Relaxed surfaces of VAl38N39 (P31m)

Miller indices refer to the conventional cell with roughly a = 5.4 Å, c = 32.5 Å. A slab's termination, or an adsorbate's site, needn't be the most stable one. Unless it was free, the lattice is the bulk crystal's, which may come from another functional.

A (0001) slab (38 Al, 39 N and 1 V atoms, net moment 0.1 μB), relaxed in r2SCAN with the first 54 atoms held:
78
Lattice="5.383 0 0 -2.6915 4.6618 0 0 0 45.1828" pbc="T T F"
N 3.584 0 12.325
N 0.899 1.558 12.325
N -1.792 3.104 12.325
Al 0 0 12.913
Al 2.691 1.554 12.923
Al 0 3.108 12.923
N 0 0 14.812
N 2.691 1.554 14.818
N 0 3.108 14.818
Al 3.59 0 15.411
Al 0.897 1.553 15.411
Al -1.795 3.109 15.411
N 3.589 0 17.307
N 0.897 1.553 17.307
N -1.795 3.108 17.307
Al 0 0 17.903
Al 2.691 1.554 17.902
Al 0 3.108 17.902
N 0 0 19.799
N 2.691 1.554 19.798
N 0 3.108 19.798
Al 3.589 0 20.393
Al 0.897 1.554 20.393
Al -1.794 3.108 20.393
N 3.589 0 22.29
N 0.897 1.554 22.29
N -1.794 3.108 22.29
Al 0 0 22.885
Al 2.691 1.554 22.885
Al 0 3.108 22.885
N 0 0 24.794
N 2.691 1.554 24.794
N 0 3.108 24.794
Al 1.794 0 25.401
Al -0.897 1.554 25.401
Al 1.794 3.108 25.401
N 1.794 0 27.31
N -0.897 1.554 27.31
N 1.794 3.108 27.31
Al 3.588 0 27.916
Al 0.897 1.554 27.916
Al -1.794 3.108 27.916
N 3.588 0 29.824
N 0.897 1.554 29.824
N -1.794 3.107 29.824
Al 0 0 30.429
Al 2.691 1.554 30.432
Al 0 3.108 30.432
N 0 0 32.323
N 2.691 1.554 32.329
N 0 3.108 32.329
Al 3.592 0 32.921
Al 0.896 1.551 32.921
Al -1.796 3.11 32.921
N 3.651 0 7.532
N 0.866 1.5 7.532
N -1.826 3.162 7.532
V 0 0 7.9
Al 2.691 1.554 7.943
Al 0 3.108 7.943
N 0 0 9.862
N 2.691 1.554 9.862
N 0 3.108 9.862
Al 3.574 0 10.419
Al 0.904 1.567 10.419
Al -1.787 3.095 10.419
N 3.592 0 34.827
N 0.896 1.551 34.827
N -1.796 3.111 34.827
Al 0 0 35.416
Al 2.691 1.554 35.402
Al 0 3.108 35.402
N 0 0 37.345
N 2.691 1.554 37.317
N 0 3.108 37.317
Al 3.58 0 37.943
Al 0.902 1.562 37.943
Al -1.79 3.1 37.943
